Relaxed structures from a DFT study of B on Al's site next to B on Al's site in AlN (P63mc)

They can include metastable forms and reference structures, such as a clean host or a free molecule. Learned potentials proposed many of the starting structures, and made any amorphous part.

A periodic cell (Al148B2N150, charge +1, net moment 1 μB), relaxed in HSE06:
300
Lattice="15.5237 0 0 -7.7618 13.4439 0 0 0 14.9044" pbc="T T T"
Al 3.061 1.741 0.009
Al 9.332 1.834 0.02
Al 12.411 1.793 0
Al 4.674 4.413 0.026
Al 7.809 4.49 0.02
Al 10.89 4.497 0.005
Al -3.098 7.173 -0.001
Al 3.11 7.159 -0.001
Al 6.207 7.164 0.007
Al 9.322 7.181 -0.001
Al -4.628 9.872 0.005
Al -1.596 9.897 0.002
Al 1.526 9.886 0
Al 4.647 9.86 0.002
Al 7.761 9.858 0.001
B -3.14 12.471 0.028
Al -0.133 12.621 0.025
Al 3.07 12.553 0.004
B 6.632 2.047 0.186
N 6.28 1.84 1.647
N -3.103 12.538 1.667
N 0.003 1.792 1.894
N 3.116 1.791 1.878
N 9.33 1.808 1.901
N 12.421 1.794 1.896
N -1.545 4.482 1.896
N 1.562 4.477 1.89
N 4.663 4.476 1.902
N 7.78 4.494 1.902
N 10.878 4.489 1.9
N -3.1 7.171 1.896
N 0.004 7.174 1.893
N 3.109 7.17 1.895
N 6.212 7.17 1.901
N 9.319 7.176 1.895
N -4.653 9.859 1.892
N -1.557 9.86 1.89
N 1.547 9.868 1.894
N 4.654 9.86 1.898
N 7.76 9.858 1.896
N 6.207 12.547 1.893
N -6.208 12.55 1.886
N -0.017 12.565 1.897
N 3.096 12.553 1.897
Al 4.689 0.881 2.328
Al -4.642 11.663 2.421
Al -1.577 11.655 2.428
Al 1.553 0.893 2.478
Al 7.787 0.902 2.456
Al 10.877 0.897 2.492
Al 13.973 0.895 2.484
Al 0.005 3.585 2.483
Al 3.107 3.583 2.482
Al 6.221 3.611 2.46
Al 9.334 3.599 2.5
Al 12.428 3.588 2.488
Al -1.547 6.276 2.484
Al 1.554 6.274 2.481
Al 4.658 6.279 2.486
Al 7.769 6.289 2.492
Al 10.873 6.281 2.488
Al -3.104 8.96 2.483
Al -0.002 8.966 2.479
Al 3.1 8.966 2.482
Al 6.207 8.966 2.487
Al 9.315 8.969 2.482
Al 1.543 11.657 2.478
Al 4.652 11.653 2.483
Al 7.761 11.652 2.477
N 4.693 0.894 4.26
N 7.755 0.912 4.343
N 6.216 3.571 4.348
N -4.639 11.666 4.331
N -1.566 11.66 4.333
N 1.561 0.898 4.367
N 10.865 0.898 4.386
N 13.973 0.897 4.381
N 0.005 3.585 4.38
N 3.111 3.582 4.372
N 9.319 3.589 4.388
N 12.422 3.586 4.385
N -1.55 6.275 4.382
N 1.555 6.272 4.38
N 4.659 6.271 4.382
N 7.763 6.275 4.386
N 10.868 6.277 4.385
N -3.104 8.963 4.375
N -0.001 8.966 4.377
N 3.101 8.963 4.381
N 6.207 8.963 4.384
N 9.315 8.967 4.378
N 1.545 11.657 4.374
N 4.653 11.654 4.382
N 7.764 11.653 4.374
Al 3.126 1.784 4.924
Al -4.652 9.869 4.947
Al -6.202 12.546 4.944
Al -3.099 12.559 4.937
Al -0.01 12.553 4.94
Al 0.005 1.792 4.965
Al 6.21 1.789 4.953
Al 9.314 1.796 4.967
Al 12.421 1.793 4.973
Al -1.547 4.482 4.969
Al 1.557 4.48 4.969
Al 4.661 4.478 4.96
Al 7.764 4.481 4.968
Al 10.873 4.486 4.976
Al -3.102 7.173 4.97
Al 0.002 7.173 4.968
Al 3.105 7.17 4.971
Al 6.209 7.172 4.974
Al 9.317 7.175 4.973
Al -1.555 9.866 4.951
Al 1.549 9.863 4.968
Al 4.654 9.86 4.97
Al 7.761 9.861 4.967
Al 3.1 12.548 4.972
Al 6.209 12.547 4.967
N 3.115 1.785 6.833
N 6.205 1.789 6.848
N -4.658 9.862 6.848
N -6.209 12.545 6.845
N -3.105 12.555 6.837
N -0.006 12.555 6.843
N 0.003 1.79 6.864
N 9.305 1.791 6.866
N 12.415 1.791 6.871
N -1.55 4.481 6.868
N 1.558 4.478 6.868
N 4.662 4.476 6.859
N 7.757 4.477 6.866
N 10.864 4.481 6.874
N -3.104 7.173 6.868
N 0.002 7.172 6.868
N 3.106 7.169 6.871
N 6.208 7.167 6.873
N 9.312 7.17 6.871
N -1.553 9.866 6.852
N 1.549 9.864 6.869
N 4.653 9.859 6.869
N 7.76 9.858 6.866
N 3.097 12.548 6.872
N 6.207 12.546 6.866
Al 1.558 0.892 7.437
Al 4.655 0.895 7.443
Al 3.11 3.577 7.446
Al -3.105 8.969 7.446
Al 9.315 8.965 7.449
Al -4.66 11.651 7.432
Al -1.551 11.655 7.438
Al 7.762 11.652 7.448
Al 7.756 0.893 7.453
Al 10.861 0.897 7.458
Al 13.97 0.894 7.451
Al 0.003 3.583 7.451
Al 6.208 3.58 7.455
Al 9.311 3.584 7.459
Al 12.42 3.585 7.455
Al -1.551 6.275 7.453
Al 1.553 6.273 7.456
Al 4.656 6.268 7.458
Al 7.76 6.271 7.458
Al 10.867 6.276 7.455
Al -0.004 8.966 7.452
Al 3.1 8.963 7.456
Al 6.206 8.962 7.454
Al 1.541 11.657 7.456
Al 4.652 11.651 7.455
N 1.553 0.889 9.344
N 4.648 0.89 9.336
N -4.666 11.645 9.326
N -1.55 11.654 9.337
N 7.748 0.895 9.359
N 10.853 0.899 9.362
N 13.965 0.894 9.351
N 0.002 3.582 9.351
N 3.111 3.575 9.356
N 6.207 3.572 9.358
N 9.307 3.581 9.364
N 12.418 3.584 9.353
N -1.552 6.274 9.352
N 1.552 6.271 9.357
N 4.655 6.26 9.363
N 7.758 6.264 9.362
N 10.865 6.274 9.353
N -3.106 8.969 9.351
N -0.007 8.966 9.356
N 3.097 8.962 9.358
N 6.204 8.959 9.354
N 9.313 8.961 9.351
N 1.532 11.661 9.365
N 4.647 11.652 9.356
N 7.76 11.651 9.351
Al -0.004 1.788 9.928
Al 3.101 1.781 9.936
Al 6.191 1.781 9.937
Al 9.299 1.79 9.95
Al 12.413 1.792 9.936
Al -1.551 4.481 9.934
Al 1.555 4.476 9.936
Al 10.866 4.482 9.935
Al -3.104 7.173 9.932
Al -0.001 7.172 9.938
Al 3.104 7.167 9.943
Al 6.205 7.167 9.94
Al 9.312 7.169 9.937
Al -4.661 9.862 9.937
Al -1.556 9.868 9.942
Al 1.545 9.863 9.943
Al 4.651 9.858 9.939
Al 7.758 9.856 9.934
Al -6.208 12.539 9.936
Al -3.114 12.534 9.899
Al 3.093 12.547 9.943
Al 6.204 12.545 9.936
Al 4.662 4.469 9.954
Al 7.754 4.473 9.951
Al -0.019 12.555 9.965
N -0.008 1.787 11.828
N 3.104 1.768 11.846
N 6.159 1.763 11.847
N 12.405 1.791 11.837
N -1.549 4.481 11.834
N 1.564 4.471 11.84
N 10.866 4.482 11.835
N -3.104 7.173 11.832
N 0.002 7.176 11.84
N 3.11 7.164 11.846
N 6.205 7.163 11.841
N 9.309 7.166 11.84
N -4.661 9.866 11.845
N 1.543 9.873 11.846
N 4.65 9.858 11.838
N 7.755 9.853 11.834
N -6.2 12.533 11.847
N -3.12 12.522 11.772
N 3.084 12.548 11.845
N 6.204 12.542 11.838
N 9.28 1.79 11.864
N 4.679 4.452 11.875
N 7.743 4.459 11.866
N -1.56 9.881 11.852
N -0.042 12.578 11.897
Al 4.632 0.821 12.399
Al 1.535 0.885 12.414
Al 10.851 0.896 12.419
Al 13.961 0.893 12.416
Al 0.001 3.58 12.416
Al 3.109 3.562 12.422
Al 9.321 3.591 12.425
Al 12.421 3.586 12.419
Al -1.551 6.275 12.418
Al 1.553 6.27 12.421
Al 4.661 6.258 12.43
Al 7.756 6.268 12.419
Al 10.869 6.277 12.418
Al -3.108 8.962 12.419
Al -0.01 8.973 12.424
Al 3.096 8.964 12.423
Al 6.202 8.959 12.42
Al 9.311 8.965 12.418
Al 7.76 11.645 12.419
Al -4.632 11.657 12.439
Al 1.522 11.667 12.436
Al 4.644 11.65 12.421
Al 7.709 0.937 12.46
Al 6.215 3.523 12.455
Al -1.612 11.67 12.455
N 4.408 0.479 14.31
N 1.52 0.886 14.308
N 10.834 0.902 14.319
N 13.955 0.892 14.314
N 3.134 3.526 14.32
N 0.008 3.58 14.314
N 9.337 3.602 14.323
N 12.426 3.586 14.318
N 4.675 6.217 14.331
N -1.548 6.276 14.316
N 1.556 6.267 14.319
N 7.757 6.261 14.321
N 10.87 6.282 14.316
N -3.107 8.96 14.313
N -0.029 8.999 14.321
N 3.087 8.968 14.323
N 6.203 8.957 14.32
N 9.327 8.985 14.318
N 7.784 11.65 14.318
N 1.458 11.712 14.336
N 4.634 11.655 14.321
N 7.592 1.079 14.424
N 6.274 3.366 14.424
N -4.506 11.72 14.376
N -1.761 11.76 14.384
Al -0.02 1.79 14.903
Al -1.542 4.484 14.902
Al 1.564 4.468 14.899
Al -0.001 7.184 14.901
Al 6.208 12.543 14.9
Al -6.175 12.55 14.903

A periodic cell (Al148B2N150), relaxed in HSE06:
300
Lattice="15.5237 0 0 -7.7618 13.4439 0 0 0 14.9044" pbc="T T T"
Al 9.328 1.733 0.012
Al 12.391 1.721 0.013
Al -0.007 1.789 0.002
Al 3.105 1.789 0
Al 6.217 1.78 0.006
Al -1.562 4.469 0
Al 1.549 4.485 0
Al 4.658 4.482 0.002
Al 7.769 4.467 -0.001
Al 10.865 4.467 0.004
Al -3.103 7.172 0.001
Al 0.012 7.196 0.002
Al 3.097 7.183 0.006
Al 6.201 7.184 -0.001
Al 9.313 7.17 0.002
Al -4.656 9.86 0.001
Al -1.538 9.867 0.006
Al 4.612 9.901 0.012
Al 7.748 9.865 0.004
Al 1.597 9.956 0.042
Al -6.226 12.547 0
Al -3.077 12.546 0.002
Al 0.105 12.538 0.042
B 3.036 12.509 0.049
Al 6.133 12.56 0.013
N 2.925 12.445 1.766
N -0.006 1.79 1.9
N 3.111 1.788 1.9
N 6.235 1.759 1.903
N 9.311 1.79 1.895
N 12.395 1.758 1.901
N -1.557 4.482 1.898
N 1.551 4.49 1.9
N 4.659 4.483 1.9
N 7.764 4.477 1.896
N 10.865 4.478 1.898
N -3.104 7.172 1.897
N 0.015 7.213 1.899
N 3.088 7.21 1.903
N 6.206 7.175 1.896
N 9.314 7.171 1.899
N -4.655 9.859 1.897
N -1.554 9.858 1.896
N 4.653 9.858 1.895
N 7.758 9.86 1.898
N -6.212 12.545 1.898
N -3.06 12.54 1.899
N 6.167 12.545 1.901
N 1.553 10.077 1.957
N 0.189 12.44 1.957
Al 10.825 0.825 2.426
B 1.553 11.652 2.449
Al 4.574 11.652 2.426
Al 1.551 0.895 2.484
Al 4.668 0.889 2.486
Al 7.804 0.852 2.485
Al 13.961 0.891 2.485
Al -0.002 3.586 2.484
Al 3.105 3.586 2.484
Al 6.217 3.571 2.482
Al 9.315 3.578 2.481
Al 12.41 3.567 2.478
Al -1.544 6.287 2.479
Al 1.551 6.288 2.486
Al 4.648 6.288 2.482
Al 7.758 6.272 2.481
Al 10.868 6.272 2.484
Al -3.103 8.964 2.485
Al 0.019 9.025 2.481
Al 3.087 9.022 2.485
Al 6.203 8.968 2.481
Al 9.312 8.966 2.484
Al -1.489 11.637 2.481
Al -4.642 11.653 2.479
Al 7.742 11.654 2.478
N 1.576 11.666 4.126
N 10.862 0.882 4.336
N 4.642 11.656 4.336
N 1.552 0.897 4.383
N 4.659 0.895 4.382
N 7.766 0.896 4.371
N 13.972 0.897 4.377
N 0 3.585 4.382
N 3.104 3.585 4.382
N 6.21 3.582 4.38
N 9.315 3.585 4.378
N 12.417 3.581 4.376
N -1.549 6.277 4.378
N 1.552 6.277 4.382
N 4.654 6.277 4.38
N 7.76 6.273 4.381
N 10.867 6.274 4.383
N -3.104 8.964 4.382
N 0.002 8.973 4.372
N 3.106 8.967 4.371
N 6.209 8.965 4.378
N 9.314 8.964 4.383
N -1.542 11.649 4.372
N -4.653 11.654 4.378
N 7.757 11.653 4.376
Al 9.321 1.788 4.947
Al 12.41 1.783 4.946
Al 1.558 9.894 4.89
Al 4.656 9.868 4.947
Al 0.033 12.536 4.89
Al 3.088 12.539 4.9
Al 6.196 12.546 4.946
Al -0.003 1.792 4.969
Al 3.106 1.791 4.968
Al 6.215 1.788 4.963
Al -1.555 4.481 4.964
Al 1.551 4.484 4.968
Al 4.658 4.482 4.965
Al 7.763 4.48 4.967
Al 10.867 4.479 4.966
Al -3.103 7.171 4.967
Al 0.003 7.18 4.962
Al 3.103 7.178 4.963
Al 6.208 7.173 4.967
Al 9.314 7.17 4.968
Al -4.656 9.861 4.967
Al -1.551 9.86 4.964
Al 7.76 9.861 4.966
Al -6.211 12.546 4.964
Al -3.095 12.546 4.962
N 9.317 1.792 6.847
N 12.414 1.788 6.849
N 1.554 9.882 6.81
N 4.657 9.862 6.847
N 0.02 12.538 6.81
N 3.09 12.54 6.813
N 6.203 12.547 6.849
N -0.003 1.791 6.869
N 3.105 1.792 6.868
N 6.214 1.789 6.863
N -1.555 4.482 6.866
N 1.551 4.483 6.868
N 4.658 4.482 6.866
N 7.763 4.48 6.867
N 10.866 4.479 6.867
N -3.104 7.171 6.867
N 0.001 7.176 6.862
N 3.103 7.177 6.863
N 6.209 7.172 6.867
N 9.314 7.17 6.868
N -4.657 9.86 6.867
N -1.552 9.86 6.86
N 7.76 9.861 6.867
N -6.211 12.546 6.866
N -3.099 12.546 6.862
Al 7.771 0.886 7.431
Al 10.863 0.89 7.428
Al 13.964 0.893 7.448
Al 0.01 8.974 7.433
Al 3.1 8.976 7.431
Al -1.538 11.655 7.433
Al 1.553 11.652 7.439
Al 4.649 11.653 7.428
Al 1.551 0.895 7.453
Al 4.66 0.895 7.451
Al -0.002 3.585 7.453
Al 3.105 3.586 7.452
Al 6.211 3.582 7.452
Al 9.315 3.579 7.451
Al 12.418 3.578 7.45
Al -1.55 6.276 7.452
Al 1.552 6.278 7.451
Al 4.655 6.277 7.452
Al 7.761 6.274 7.454
Al 10.867 6.273 7.452
Al -3.102 8.965 7.452
Al 6.204 8.967 7.451
Al 9.313 8.964 7.453
Al -4.655 11.653 7.452
Al 7.755 11.655 7.45
N 7.768 0.889 9.341
N 10.865 0.893 9.327
N 0.009 8.97 9.34
N 3.101 8.973 9.341
N -1.542 11.656 9.34
N 1.553 11.652 9.332
N 4.653 11.653 9.327
N 1.55 0.895 9.353
N 4.659 0.895 9.352
N 13.963 0.892 9.355
N -0.002 3.585 9.353
N 3.104 3.585 9.352
N 6.21 3.583 9.353
N 9.314 3.576 9.356
N 12.418 3.577 9.355
N -1.55 6.275 9.354
N 1.552 6.277 9.352
N 4.655 6.276 9.353
N 7.76 6.273 9.355
N 10.867 6.272 9.353
N -3.101 8.965 9.353
N 6.201 8.968 9.356
N 9.312 8.965 9.353
N -4.656 11.654 9.354
N 7.753 11.656 9.355
Al -0.006 1.79 9.936
Al 3.105 1.791 9.937
Al 6.216 1.788 9.934
Al 9.321 1.78 9.944
Al 12.406 1.783 9.947
Al -1.556 4.479 9.941
Al 1.551 4.483 9.937
Al 4.657 4.482 9.938
Al 7.763 4.478 9.94
Al 10.866 4.477 9.939
Al -3.104 7.171 9.938
Al 0.001 7.179 9.937
Al 3.103 7.179 9.934
Al 6.207 7.174 9.94
Al 9.314 7.17 9.938
Al -4.657 9.86 9.938
Al -1.545 9.864 9.934
Al 1.554 9.869 9.942
Al 4.649 9.872 9.944
Al 7.758 9.861 9.939
Al -6.213 12.547 9.941
Al -3.097 12.545 9.937
Al 0.009 12.545 9.942
Al 3.106 12.549 9.915
Al 6.194 12.543 9.947
N -0.008 1.789 11.836
N 3.105 1.79 11.837
N 6.218 1.786 11.837
N -1.56 4.478 11.843
N 1.55 4.483 11.837
N 4.658 4.482 11.839
N 7.766 4.476 11.841
N 10.866 4.477 11.838
N -3.104 7.171 11.838
N 0.001 7.184 11.843
N 3.103 7.182 11.837
N 6.206 7.177 11.841
N 9.314 7.17 11.837
N -4.657 9.86 11.838
N -1.545 9.864 11.84
N 1.557 9.881 11.845
N 7.757 9.861 11.838
N -6.217 12.544 11.843
N -3.093 12.542 11.843
N 0.021 12.541 11.845
N 3.106 12.549 11.792
N 9.328 1.771 11.858
N 12.396 1.774 11.859
N 4.645 9.882 11.858
N 6.181 12.538 11.859
Al 1.549 0.896 12.423
Al 4.66 0.895 12.422
Al 7.765 0.885 12.438
Al 13.964 0.892 12.429
Al -0.003 3.583 12.423
Al 3.104 3.585 12.423
Al 6.211 3.581 12.424
Al 9.319 3.57 12.425
Al 12.411 3.571 12.429
Al -1.551 6.276 12.425
Al 1.552 6.278 12.422
Al 4.653 6.278 12.424
Al 7.76 6.274 12.422
Al 10.866 6.271 12.421
Al -3.1 8.966 12.42
Al 0.013 8.98 12.436
Al 3.096 8.972 12.438
Al 6.199 8.975 12.425
Al 9.311 8.965 12.421
Al -4.655 11.652 12.425
Al -1.531 11.655 12.436
Al 1.595 11.677 12.441
Al 7.745 11.652 12.429
Al 10.862 0.839 12.474
Al 4.605 11.677 12.474
N 1.548 0.895 14.32
N 4.661 0.894 14.319
N 7.764 0.875 14.338
N 13.965 0.893 14.321
N 9.327 3.543 14.323
N 12.401 3.539 14.329
N -0.003 3.583 14.32
N 3.103 3.585 14.321
N 6.211 3.577 14.323
N -1.546 6.277 14.326
N 1.552 6.279 14.319
N 4.65 6.28 14.323
N 7.758 6.272 14.321
N 10.867 6.266 14.321
N -3.095 8.969 14.319
N 0.043 9.012 14.342
N 3.087 8.976 14.338
N 6.179 8.996 14.323
N 9.307 8.968 14.321
N -4.651 11.656 14.326
N -1.489 11.665 14.342
N 7.713 11.66 14.329
N 10.852 0.667 14.415
N 1.739 11.76 14.352
N 4.45 11.754 14.415

A periodic cell (Al148B2N150, charge +1, net moment 1 μB), relaxed in DD-r2SCAN (23.6% exact exchange):
300
Lattice="15.468 0 0 -7.734 13.3956 0 0 0 14.8518" pbc="T T T"
Al 3.05 1.74 0.01
Al 9.3 1.827 0.02
Al 12.368 1.787 -0.001
Al 4.657 4.398 0.025
Al 7.782 4.475 0.019
Al 10.851 4.481 0.005
Al -3.086 7.147 -0.001
Al 3.1 7.134 -0.001
Al 6.186 7.139 0.007
Al -4.611 9.837 0.004
Al 4.632 9.825 0.002
Al 7.734 9.823 0.001
Al -1.589 9.86 0.002
Al 1.521 9.85 0
B -3.128 12.425 0.029
Al -6.153 12.506 -0.001
Al 3.061 12.509 0.004
Al -0.13 12.575 0.025
B 6.609 2.039 0.186
N 6.256 1.833 1.645
N -3.091 12.494 1.667
N 0.004 1.786 1.887
N 3.105 1.786 1.871
N 9.296 1.801 1.894
N 12.377 1.788 1.889
N -1.538 4.467 1.889
N 1.557 4.461 1.884
N 4.647 4.46 1.895
N 7.752 4.477 1.894
N 10.839 4.473 1.893
N -3.088 7.145 1.889
N 0.005 7.149 1.886
N 3.098 7.144 1.888
N 6.19 7.144 1.894
N 9.286 7.15 1.888
N -4.635 9.824 1.885
N -1.551 9.825 1.883
N 1.542 9.833 1.887
N 4.638 9.825 1.891
N 7.733 9.823 1.889
N -6.185 12.506 1.879
N -0.016 12.52 1.89
N 3.085 12.508 1.891
N 6.186 12.502 1.886
Al 4.671 0.879 2.322
Al 7.76 0.898 2.448
Al -4.625 11.62 2.414
Al -1.569 11.613 2.421
Al 1.548 0.89 2.469
Al 10.839 0.894 2.483
Al 13.924 0.892 2.475
Al 0.006 3.573 2.474
Al 3.096 3.571 2.474
Al 6.199 3.598 2.451
Al 9.301 3.587 2.491
Al 12.385 3.575 2.479
Al -1.541 6.253 2.475
Al 1.55 6.252 2.472
Al 4.642 6.257 2.477
Al 7.742 6.267 2.483
Al 10.834 6.259 2.479
Al -3.092 8.928 2.474
Al -0.002 8.934 2.471
Al 3.089 8.934 2.473
Al 6.185 8.934 2.478
Al 9.283 8.937 2.473
Al 1.538 11.615 2.47
Al 4.637 11.611 2.474
Al 7.734 11.61 2.468
N 4.677 0.891 4.247
N 7.728 0.909 4.328
N 6.194 3.559 4.333
N -4.622 11.624 4.316
N -1.559 11.619 4.318
N 1.556 0.895 4.352
N 10.827 0.895 4.37
N 13.924 0.894 4.366
N 0.006 3.572 4.364
N 3.101 3.57 4.356
N 9.287 3.577 4.372
N 12.378 3.573 4.369
N 1.55 6.25 4.364
N 4.643 6.249 4.366
N -1.543 6.253 4.366
N 7.736 6.253 4.37
N 10.83 6.254 4.369
N -3.092 8.931 4.359
N -0.001 8.935 4.361
N 3.09 8.932 4.366
N 6.186 8.931 4.368
N 9.283 8.935 4.362
N 1.541 11.616 4.359
N 4.637 11.612 4.366
N 7.736 11.611 4.358
Al 0.006 1.786 4.948
Al 3.115 1.778 4.908
Al 6.189 1.784 4.936
Al 9.282 1.79 4.95
Al 4.645 4.463 4.943
Al -4.635 9.833 4.93
Al -1.549 9.831 4.934
Al 7.734 9.826 4.949
Al -6.179 12.502 4.928
Al -3.087 12.514 4.919
Al -0.009 12.508 4.924
Al 6.188 12.502 4.95
Al 12.377 1.787 4.956
Al -1.541 4.467 4.952
Al 1.552 4.464 4.951
Al 7.737 4.466 4.95
Al 10.834 4.47 4.959
Al -3.09 7.147 4.952
Al 0.003 7.147 4.95
Al 3.094 7.145 4.953
Al 6.187 7.146 4.956
Al 9.284 7.149 4.955
Al 1.544 9.828 4.951
Al 4.638 9.825 4.952
Al 3.09 12.503 4.954
N 0.003 1.784 6.84
N 3.105 1.78 6.809
N 6.183 1.784 6.824
N 9.273 1.785 6.842
N 12.372 1.785 6.847
N -1.544 4.465 6.843
N 1.553 4.462 6.843
N 4.646 4.46 6.835
N 7.73 4.461 6.841
N 10.826 4.465 6.849
N -3.092 7.147 6.844
N 0.003 7.147 6.843
N 3.096 7.143 6.846
N 6.186 7.142 6.848
N 9.279 7.144 6.846
N -4.64 9.827 6.824
N -1.547 9.831 6.828
N 1.544 9.829 6.845
N 4.637 9.824 6.845
N 7.733 9.823 6.842
N -6.186 12.501 6.821
N -3.093 12.51 6.813
N -0.005 12.51 6.819
N 3.087 12.504 6.847
N 6.185 12.501 6.842
Al 1.553 0.889 7.411
Al 4.639 0.892 7.416
Al 7.729 0.891 7.427
Al 10.823 0.894 7.431
Al 13.921 0.891 7.425
Al 0.003 3.571 7.425
Al 3.1 3.565 7.419
Al 6.187 3.568 7.429
Al 9.278 3.571 7.432
Al 12.376 3.572 7.428
Al 4.64 6.246 7.431
Al 7.733 6.249 7.432
Al -1.544 6.253 7.426
Al 1.548 6.251 7.429
Al 10.829 6.254 7.429
Al -3.094 8.937 7.42
Al -0.003 8.934 7.426
Al 3.09 8.932 7.43
Al 6.185 8.931 7.427
Al 9.282 8.934 7.423
Al -4.643 11.609 7.406
Al -1.545 11.613 7.412
Al 1.536 11.615 7.429
Al 4.636 11.61 7.429
Al 7.735 11.61 7.421
N 1.548 0.887 9.311
N 4.633 0.888 9.303
N 7.721 0.892 9.325
N 10.815 0.896 9.328
N 13.916 0.891 9.318
N 0.003 3.57 9.317
N 3.1 3.563 9.322
N 6.186 3.56 9.325
N 9.275 3.569 9.33
N 12.374 3.572 9.32
N 1.547 6.249 9.323
N 4.639 6.238 9.329
N 7.731 6.242 9.329
N -1.545 6.252 9.319
N 10.827 6.252 9.32
N -3.094 8.937 9.318
N -0.006 8.935 9.323
N 3.087 8.93 9.325
N 6.182 8.927 9.321
N 9.28 8.929 9.318
N -4.648 11.604 9.293
N -1.544 11.612 9.304
N 1.527 11.619 9.332
N 4.631 11.611 9.323
N 7.733 11.609 9.317
Al -0.003 1.782 9.893
Al 3.09 1.776 9.901
Al 6.17 1.775 9.901
Al 9.267 1.784 9.914
Al 12.369 1.786 9.901
Al -1.545 4.465 9.899
Al 1.55 4.461 9.901
Al 4.646 4.454 9.919
Al 7.727 4.457 9.916
Al 10.828 4.466 9.9
Al -3.092 7.147 9.897
Al 0 7.147 9.903
Al 3.093 7.142 9.907
Al 6.184 7.141 9.905
Al 9.28 7.143 9.902
Al -4.643 9.827 9.902
Al -1.55 9.832 9.907
Al 1.54 9.828 9.908
Al 4.636 9.823 9.904
Al 7.731 9.821 9.9
Al -6.185 12.495 9.901
Al -3.102 12.489 9.865
Al -0.018 12.51 9.929
Al 3.083 12.503 9.908
Al 6.183 12.5 9.901
N -3.108 12.478 11.732
N -0.006 1.781 11.786
N 3.094 1.763 11.804
N 6.14 1.758 11.804
N 9.248 1.784 11.822
N 12.361 1.785 11.795
N 4.663 4.436 11.832
N 7.716 4.444 11.824
N -1.543 4.465 11.792
N 1.558 4.456 11.798
N 10.827 4.466 11.793
N -3.092 7.147 11.79
N 3.1 7.138 11.803
N 6.184 7.138 11.799
N 9.276 7.141 11.798
N 0.003 7.151 11.798
N -4.643 9.831 11.803
N -1.553 9.845 11.809
N 1.538 9.838 11.804
N 4.634 9.823 11.796
N 7.729 9.819 11.792
N -6.177 12.489 11.804
N 3.074 12.503 11.803
N 6.182 12.498 11.796
N -0.041 12.533 11.854
Al 4.618 0.821 12.351
Al 1.531 0.882 12.37
Al 7.683 0.933 12.415
Al 10.813 0.893 12.376
Al 13.912 0.89 12.372
Al 3.098 3.55 12.378
Al 6.193 3.511 12.41
Al 0.002 3.567 12.372
Al 9.288 3.578 12.382
Al 12.377 3.573 12.375
Al 1.548 6.248 12.377
Al 4.645 6.236 12.385
Al 7.729 6.247 12.375
Al -1.545 6.253 12.375
Al 10.83 6.255 12.374
Al -3.097 8.93 12.375
Al -0.009 8.941 12.38
Al 3.086 8.933 12.379
Al 6.181 8.928 12.376
Al 9.278 8.933 12.375
Al -4.615 11.615 12.395
Al -1.605 11.628 12.41
Al 1.518 11.626 12.392
Al 4.629 11.609 12.377
Al 7.733 11.603 12.375
N 4.398 0.487 14.259
N 1.518 0.884 14.258
N 10.797 0.899 14.269
N 13.907 0.889 14.264
N 3.122 3.516 14.27
N 0.008 3.567 14.264
N 9.304 3.589 14.273
N 12.382 3.573 14.267
N 1.551 6.245 14.268
N 4.659 6.196 14.28
N 7.73 6.239 14.27
N -1.541 6.254 14.265
N 10.832 6.259 14.266
N -3.095 8.928 14.263
N 3.077 8.936 14.272
N 6.182 8.925 14.27
N -0.028 8.966 14.271
N 9.294 8.952 14.268
N 4.619 11.614 14.271
N 7.757 11.608 14.268
N -4.492 11.676 14.324
N -1.749 11.715 14.332
N 1.455 11.67 14.285
N 7.568 1.073 14.371
N 6.252 3.357 14.372
Al -0.018 1.784 14.85
Al -1.536 4.468 14.85
Al 1.558 4.453 14.847
Al -0.001 7.159 14.848
Al 6.187 12.499 14.848
Al 9.29 7.156 14.85
